Relaxed structures from a DFT study of interstitial N in a stack of monoclinic HfO2(010) between TiN(001) electrodes

They can include metastable forms and reference structures, such as a clean host or a free molecule. Learned potentials proposed many of the starting structures, and made any amorphous part.

A periodic cell (Hf56N61O112Ti60), relaxed in r2SCAN:
289
Lattice="10.59 0 0 3.6134 10.0883 0 0.1023 0.1834 29.9502" pbc="T T T"
Ti 3.206 1.46 0.028
N 9.977 4.542 0.023
Ti 7.942 4.957 0.026
N 5.873 5.372 0.038
N 12.331 6.228 0.035
Ti 6.199 7.466 0.031
N 6.487 9.55 0.026
N 9.324 0.315 0.076
Ti 7.284 0.74 0.058
N 5.216 1.161 0.073
Ti 9.616 2.433 0.082
Ti 5.618 3.251 0.059
Ti 11.987 4.184 0.07
N 10.619 8.736 0.074
Ti 4.385 9.897 0.079
Ti 12.603 8.323 0.177
N 7.271 0.766 2.148
N 3.16 1.594 2.097
Ti 1.106 2.015 2.107
N 9.642 2.453 2.132
Ti 7.593 2.875 2.143
N 5.533 3.284 2.12
Ti 3.476 3.72 2.079
N 12.011 4.119 2.124
Ti 9.965 4.56 2.127
N 7.903 4.968 2.11
Ti 5.843 5.388 2.119
N 3.791 5.803 2.108
N 10.268 6.649 2.13
Ti 8.213 7.065 2.129
N 6.164 7.474 2.102
Ti 4.119 7.883 2.109
N 12.63 8.327 2.146
N 8.518 9.164 2.112
Ti 6.476 9.571 2.137
N 4.405 9.997 2.127
Ti 9.322 0.366 2.164
Ti 5.209 1.171 2.161
Ti 12.317 6.207 2.154
Ti 10.552 8.746 2.179
N 5.197 1.198 4.246
Ti 3.139 1.626 4.236
N 1.088 2.04 4.215
Ti 9.621 2.467 4.237
N 7.565 2.887 4.247
Ti 5.505 3.313 4.221
N 3.456 3.72 4.23
Ti 11.991 4.149 4.235
N 5.824 5.397 4.24
N 8.192 7.084 4.237
Ti 6.131 7.492 4.234
N 4.08 7.916 4.23
Ti 8.503 9.175 4.233
N 6.445 9.597 4.235
Ti 4.386 10.017 4.231
N 9.305 0.363 4.254
Ti 7.255 0.785 4.269
N 9.934 4.571 4.257
Ti 7.883 4.983 4.251
Ti 3.773 5.812 4.259
N 12.303 6.244 4.266
Ti 10.248 6.663 4.284
Ti 12.611 8.347 4.26
N 10.554 8.771 4.27
Ti 5.177 1.227 6.325
N 3.12 1.635 6.337
Ti 1.072 2.077 6.31
N 9.597 2.487 6.344
Ti 7.529 2.909 6.348
Ti 8.171 7.103 6.346
N 6.114 7.506 6.349
Ti 4.061 7.922 6.341
Ti 6.431 9.607 6.338
N 4.372 10.041 6.332
Ti 9.294 0.385 6.354
N 7.234 0.807 6.392
N 5.485 3.316 6.386
Ti 3.434 3.73 6.364
N 11.975 4.168 6.366
Ti 9.919 4.587 6.402
N 7.856 5.003 6.373
Ti 5.799 5.403 6.362
N 3.75 5.83 6.376
Ti 12.292 6.267 6.391
N 10.23 6.69 6.391
N 12.593 8.369 6.362
Ti 10.52 8.795 6.372
N 8.48 9.204 6.357
N 5.164 1.232 8.419
Ti 3.091 1.679 8.397
N 1.05 2.09 8.366
Ti 9.609 2.49 8.41
N 7.515 2.924 8.45
Ti 11.968 4.155 8.434
Ti 7.8 5.011 8.437
Ti 10.196 6.74 8.439
N 8.167 7.102 8.417
Ti 6.082 7.492 8.45
N 4.047 7.944 8.408
Ti 12.616 8.407 8.422
Ti 4.34 10.06 8.386
N 9.289 0.419 8.518
Ti 7.196 0.885 8.478
N 3.391 3.733 8.52
Ti 3.767 5.84 8.45
Ti 8.463 9.225 8.507
N 6.388 9.634 8.489
Ti 5.468 3.282 8.569
N 9.889 4.617 8.597
N 5.788 5.405 8.571
N 12.288 6.314 8.587
N 10.504 8.822 8.56
O 2.953 1.598 10.445
O 9.661 2.519 10.447
N 8.34 9.106 10.448
O 4.318 10.046 10.425
O 5.213 3.377 10.538
O 6.14 7.508 10.451
O 12.455 8.504 10.507
O 7.417 0.754 10.562
O 11.931 4.428 10.601
O 7.856 5.286 10.619
O 3.743 5.689 10.631
O 10.269 6.791 10.726
Hf 6.292 9.719 10.738
Hf 9.462 0.551 10.931
Hf 9.815 4.456 10.861
Hf 12.5 6.502 10.963
Hf 10.354 9.071 11.033
Hf 3.194 3.373 11.246
Hf 5.77 5.181 11.27
Hf 7.96 7.275 11.452
O 4.335 4.378 12.741
O 6.311 6.585 12.704
O 6.332 9.303 12.725
O 9.663 1.185 12.823
O 9.785 3.947 12.802
O 6.91 3.987 12.82
O 8.989 8.794 12.766
O 4.246 1.649 12.88
O 1.983 3.249 12.919
O 12.375 6.145 12.925
O 3.579 8.547 12.941
O 11.455 9.017 12.85
O 8.915 6.346 12.977
Hf 5.543 2.867 13.823
Hf 5.134 7.791 13.833
Hf 10.91 2.629 13.88
Hf 10.217 7.674 13.976
Hf 7.711 10.105 14.082
Hf 8.346 4.809 14.175
Hf 2.852 4.941 14.192
Hf 13.01 9.685 14.163
O 0.48 0.855 14.834
O 5.836 1.013 14.763
O 4.614 6.053 14.812
O 10.028 5.979 15.1
O 9.573 3.473 15.327
O 4.272 3.595 15.309
O 8.912 8.631 15.341
O 6.268 8.71 15.267
O 1.58 3.635 15.351
O 6.912 3.6 15.359
O 11.535 8.554 15.365
O 3.623 8.574 15.529
O 7.377 6.088 15.575
O 8.407 0.944 15.709
O 3.116 1.038 15.66
O 12.76 6.033 15.796
Hf 5.674 5.069 16.311
Hf 10.285 10.062 16.338
Hf 4.974 10.026 16.404
Hf 11.025 5.013 16.488
Hf 3.022 2.733 16.807
Hf 8.295 2.683 16.8
Hf 7.53 7.773 16.779
Hf 12.831 7.778 16.891
O 5.74 6.775 17.444
O 1.28 1.695 17.465
O 6.559 1.675 17.468
O 11.089 6.726 17.608
O 4.438 4.156 17.835
O 7.074 4.142 17.948
O 9.72 4.123 17.879
O 6.314 9.17 17.921
O 8.93 9.191 17.853
O 1.809 4.112 17.998
O 3.645 9.216 17.954
O 11.574 9.187 17.972
O 3.923 1.725 18.329
O 8.399 6.725 18.284
O 9.195 1.711 18.359
O 3.124 6.74 18.372
Hf 5.673 2.79 18.951
Hf 10.954 2.76 18.98
Hf 4.851 7.804 18.981
Hf 10.113 7.823 18.982
Hf 3.08 5.009 19.438
Hf 8.35 4.99 19.409
Hf 7.546 10.074 19.394
Hf 12.819 10.069 19.43
O 10.943 1.047 20.073
O 5.664 1.057 20.084
O 4.826 6.066 20.076
O 10.063 6.094 20.117
O 6.083 8.716 20.434
O 1.63 3.646 20.48
O 6.937 3.626 20.474
O 9.578 3.623 20.544
O 8.737 8.703 20.549
O 11.368 8.699 20.49
O 4.298 3.638 20.555
O 3.447 8.686 20.566
O 3.009 1.038 20.915
O 7.411 6.09 20.872
O 12.753 6.093 20.936
O 8.291 1.038 20.978
Hf 5.711 5.038 21.573
Hf 10.988 5.055 21.554
Hf 4.844 10.138 21.566
Hf 10.144 10.125 21.591
Hf 7.41 7.821 21.949
Hf 2.978 2.755 22.007
Hf 12.722 7.853 21.993
Hf 8.307 2.773 22.065
O 1.236 1.771 22.682
O 11.021 6.748 22.748
O 5.666 6.791 22.685
O 6.536 1.716 22.816
O 9.67 4.278 23.015
O 3.529 9.333 23.043
O 1.817 4.16 23.1
O 4.389 4.205 23.09
O 7.017 4.156 23.098
O 6.22 9.238 23.052
O 11.493 9.219 23.115
O 8.82 9.279 23.083
O 8.339 6.797 23.412
O 9.337 1.765 23.547
O 3.807 1.764 23.603
O 3.039 6.895 23.569
Hf 10.021 7.846 24.143
Hf 4.785 8.027 24.116
Hf 5.528 2.833 24.236
Hf 10.929 2.978 24.176
Hf 3.029 5.142 24.507
Hf 8.205 5.103 24.564
Hf 7.407 10.012 24.593
Hf 12.661 10.06 24.63
O 5.244 1.206 25.529
O 11.885 4.797 25.452
O 4.776 6.526 25.518
O 9.381 3.753 25.618
O 6.795 3.907 25.606
O 9.634 6.317 25.583
O 8.612 8.675 25.584
O 11.19 8.844 25.57
O 5.89 9.05 25.598
O 0.915 1.832 25.665
O 4.142 3.932 25.728
O 3.329 8.821 25.664
O 8.02 1.307 25.784
Hf 10.036 10.117 26.62
Hf 6.01 5.448 26.892
Hf 10.51 4.896 26.997
Hf 7.89 2.872 27.19
Hf 8.46 7.282 27.212
Hf 4.569 8.176 27.172
Hf 1.11 1.865 27.641
O 8.084 5.087 27.736
O 3.129 1.878 27.848
Hf 3.67 3.807 27.76
O 4.077 5.982 27.849
O 6.409 7.378 27.754
O 9.831 2.843 27.904
O 5.78 3.567 27.913
O 1.59 4.089 27.903
O 10.334 6.679 27.938
O 4.438 10.021 27.939
O 8.849 9.19 27.977
O 7.26 1.133 28.065
N 4.198 8.065 29.794
N 1.203 2.136 29.914
N 7.722 3.047 29.924
N 3.607 3.871 29.899
Ti 3.908 6.06 29.943
Ti 10.406 6.824 29.94
N 8.337 7.224 29.886
Ti 8.662 9.35 29.939

A periodic cell (Hf56N60O112Ti60), relaxed in r2SCAN:
288
Lattice="10.59 0 0 3.6134 10.0883 0 0.1023 0.1834 29.9502" pbc="T T T"
Ti 7.368 0.625 0.048
Ti 3.281 1.354 0.019
Ti 8.016 4.872 0.021
N 5.948 5.275 0.016
N 12.409 6.125 0.024
Ti 10.382 6.547 -0.001
Ti 6.271 7.377 0.023
Ti 8.64 9.068 0.005
N 6.566 9.448 0.015
N 9.402 0.212 0.065
N 5.297 1.057 0.063
Ti 9.69 2.335 0.069
Ti 5.696 3.146 0.052
Ti 1.469 4.082 0.063
N 10.699 8.635 0.068
Ti 4.462 9.809 0.065
Ti 12.684 8.217 0.166
N 7.362 0.644 2.133
N 3.252 1.472 2.082
Ti 1.197 1.891 2.092
N 9.732 2.334 2.115
Ti 7.684 2.756 2.127
N 5.625 3.162 2.095
Ti 3.566 3.595 2.066
N 1.51 3.997 2.111
Ti 10.054 4.445 2.113
N 7.993 4.851 2.096
Ti 5.939 5.271 2.109
N 3.881 5.682 2.091
Ti 12.407 6.087 2.141
N 10.357 6.53 2.129
Ti 8.303 6.951 2.117
N 6.255 7.356 2.099
Ti 4.208 7.766 2.098
N 12.722 8.206 2.133
N 8.609 9.042 2.127
Ti 6.568 9.45 2.124
N 4.497 9.877 2.114
Ti 9.413 0.242 2.157
Ti 5.302 1.046 2.152
Ti 10.642 8.622 2.17
N 9.412 0.216 4.235
N 5.304 1.055 4.241
Ti 3.248 1.476 4.215
N 1.196 1.893 4.198
Ti 9.728 2.321 4.218
N 7.672 2.742 4.232
Ti 5.617 3.167 4.179
N 3.564 3.57 4.207
Ti 1.504 4.004 4.22
N 10.042 4.422 4.248
Ti 7.993 4.842 4.239
N 5.933 5.251 4.217
Ti 3.881 5.669 4.234
N 8.3 6.939 4.25
Ti 6.241 7.349 4.233
N 4.187 7.772 4.214
N 6.552 9.454 4.234
Ti 4.495 9.87 4.215
Ti 7.362 0.644 4.254
N 12.409 6.097 4.254
Ti 10.348 6.519 4.267
Ti 12.714 8.197 4.251
N 10.66 8.625 4.276
Ti 8.611 9.024 4.263
Ti 9.413 0.211 6.319
Ti 5.304 1.082 6.322
N 3.247 1.463 6.32
Ti 1.205 1.901 6.288
N 9.721 2.31 6.325
Ti 7.639 2.743 6.332
Ti 3.573 3.547 6.326
N 1.511 3.988 6.344
Ti 5.927 5.218 6.324
N 3.873 5.66 6.331
N 6.237 7.335 6.342
Ti 4.183 7.759 6.327
N 4.493 9.87 6.32
N 7.357 0.639 6.378
N 5.61 3.149 6.357
Ti 10.04 4.414 6.397
N 7.98 4.828 6.361
Ti 12.395 6.092 6.388
N 10.348 6.514 6.376
Ti 8.303 6.922 6.394
N 12.713 8.198 6.35
Ti 10.639 8.619 6.411
N 8.602 9.041 6.37
Ti 6.554 9.444 6.353
N 9.422 0.207 8.447
N 5.302 1.067 8.447
Ti 3.237 1.475 8.389
N 1.201 1.885 8.363
Ti 9.768 2.236 8.388
N 7.636 2.738 8.437
Ti 1.534 3.918 8.394
Ti 7.912 4.755 8.431
Ti 3.914 5.634 8.396
Ti 6.201 7.295 8.411
N 4.176 7.762 8.39
Ti 12.774 8.264 8.393
Ti 8.578 9.093 8.41
Ti 4.468 9.89 8.384
Ti 7.344 0.725 8.485
N 3.543 3.535 8.456
N 5.925 5.215 8.462
Ti 10.338 6.513 8.46
N 6.524 9.417 8.526
N 10.042 4.38 8.555
N 12.416 6.116 8.553
N 8.302 6.919 8.556
N 10.632 8.644 8.593
Ti 5.563 3.146 8.742
O 3.195 1.261 10.427
O 9.864 2.186 10.424
O 7.65 0.596 10.516
O 8.025 4.878 10.519
O 3.893 5.614 10.454
O 6.294 7.256 10.539
O 4.436 9.867 10.452
O 5.258 3.41 10.613
O 1.521 4.172 10.591
O 12.597 8.273 10.565
O 8.493 8.961 10.55
Hf 12.656 6.218 10.728
Hf 9.968 4.094 10.769
Hf 6.351 9.432 10.757
Hf 8.315 6.866 10.941
Hf 10.587 8.866 10.856
Hf 9.61 0.306 11.253
Hf 3.211 2.956 11.384
Hf 5.695 5.289 11.559
O 9.773 7.515 12.284
O 1.68 2.636 12.666
O 7.4 6.314 12.68
O 4.084 4.19 12.815
O 9.72 4.337 12.783
O 12.364 6.229 12.822
O 4.598 6.56 12.786
O 6.372 9.215 12.827
O 11.555 9.298 12.79
O 4.21 1.631 12.88
O 9.407 1.565 12.926
O 6.718 3.961 12.886
O 3.538 9.309 12.908
Hf 11.03 7.445 13.823
Hf 4.834 8.175 13.847
Hf 5.396 2.938 13.937
Hf 10.784 2.855 13.858
Hf 8.114 5.064 14.106
Hf 3.116 5.369 14.227
Hf 9.157 0.092 14.315
Hf 3.845 0.169 14.303
O 9.816 6.22 14.839
O 5.621 1.187 14.896
O 10.827 1.213 15.047
O 1.571 3.993 15.175
O 4.46 6.421 15.255
O 11.346 8.855 15.339
O 6.821 3.816 15.382
O 9.467 3.773 15.385
O 4.213 3.869 15.387
O 12.382 6.509 15.417
O 3.406 8.853 15.449
O 6.033 8.929 15.379
O 8.612 8.943 15.396
O 7.266 6.291 15.613
O 8.184 1.223 15.725
O 2.906 1.306 15.654
Hf 10.841 5.198 16.328
Hf 6.471 0.115 16.385
Hf 1.191 0.162 16.476
Hf 5.642 5.25 16.458
Hf 8.186 2.928 16.838
Hf 7.421 7.974 16.814
Hf 2.911 2.981 16.854
Hf 12.686 7.995 16.884
O 1.217 1.922 17.523
O 6.461 1.857 17.522
O 10.956 6.906 17.498
O 5.733 6.925 17.61
O 4.342 4.321 17.908
O 9.633 4.329 17.871
O 1.69 4.379 17.887
O 3.528 9.379 17.935
O 8.838 9.351 17.916
O 6.98 4.324 17.988
O 11.48 9.349 17.97
O 6.19 9.385 17.956
O 3.828 1.888 18.316
O 9.115 1.885 18.341
O 3.028 6.887 18.276
O 8.342 6.888 18.288
Hf 5.576 2.926 19.004
Hf 10.845 2.962 18.983
Hf 4.745 7.973 19.018
Hf 10.032 7.952 18.993
Hf 3.836 0.141 19.424
Hf 9.109 0.165 19.45
Hf 2.986 5.182 19.434
Hf 8.275 5.167 19.439
O 5.554 1.208 20.134
O 10.844 1.217 20.079
O 4.686 6.243 20.122
O 10 6.237 20.123
O 1.565 3.806 20.427
O 6.858 3.773 20.49
O 11.288 8.843 20.49
O 5.998 8.856 20.459
O 4.208 3.802 20.575
O 9.494 3.78 20.55
O 8.653 8.839 20.563
O 3.347 8.853 20.554
O 2.914 1.189 20.91
O 7.315 6.247 20.867
O 12.656 6.257 20.907
O 8.194 1.187 20.966
Hf 6.455 0.15 21.612
Hf 1.151 0.195 21.57
Hf 5.636 5.174 21.591
Hf 10.931 5.176 21.57
Hf 2.933 2.884 22.036
Hf 7.344 7.952 21.989
Hf 12.658 7.98 22.011
Hf 8.248 2.895 22.097
O 1.182 1.909 22.672
O 5.612 6.913 22.706
O 10.965 6.864 22.744
O 6.494 1.823 22.83
O 9.636 4.375 23.026
O 3.476 9.435 23.046
O 1.777 4.298 23.082
O 4.349 4.311 23.111
O 6.966 4.28 23.102
O 11.435 9.335 23.117
O 6.15 9.374 23.068
O 8.758 9.374 23.102
O 8.281 6.882 23.422
O 9.294 1.861 23.542
O 3.76 1.861 23.603
O 2.983 6.988 23.565
Hf 4.731 8.136 24.143
Hf 10.905 3.072 24.196
Hf 9.965 7.924 24.162
Hf 5.491 2.918 24.262
Hf 3.03 5.243 24.538
Hf 8.189 5.172 24.589
Hf 7.364 10.096 24.628
Hf 12.638 10.136 24.643
O 5.215 1.267 25.531
O 11.887 4.816 25.459
O 4.734 6.579 25.522
O 0.91 1.849 25.629
O 9.387 3.794 25.622
O 6.814 3.927 25.601
O 9.636 6.364 25.578
O 8.572 8.729 25.595
O 11.168 8.898 25.566
O 5.88 9.077 25.612
O 4.16 3.987 25.723
O 3.311 8.882 25.677
O 7.98 1.364 25.762
Hf 10.01 10.153 26.622
Hf 6.028 5.428 26.907
Hf 10.537 4.866 27.031
Hf 7.914 2.864 27.212
Hf 8.494 7.269 27.227
Hf 4.568 8.129 27.196
Hf 1.153 1.816 27.615
O 8.121 5.061 27.732
O 6.432 7.355 27.75
O 3.179 1.804 27.793
Hf 3.716 3.731 27.762
O 4.115 5.915 27.846
O 9.874 2.791 27.881
O 5.832 3.504 27.885
O 1.638 4.021 27.88
O 10.378 6.643 27.934
O 4.49 9.978 27.936
O 8.91 9.152 27.985
O 7.339 1.075 28.059
N 4.27 7.974 29.767
N 1.278 2.043 29.889
N 7.798 2.956 29.902
N 3.68 3.77 29.883
N 10.154 4.631 29.946
Ti 3.984 5.961 29.943
N 8.408 7.136 29.876
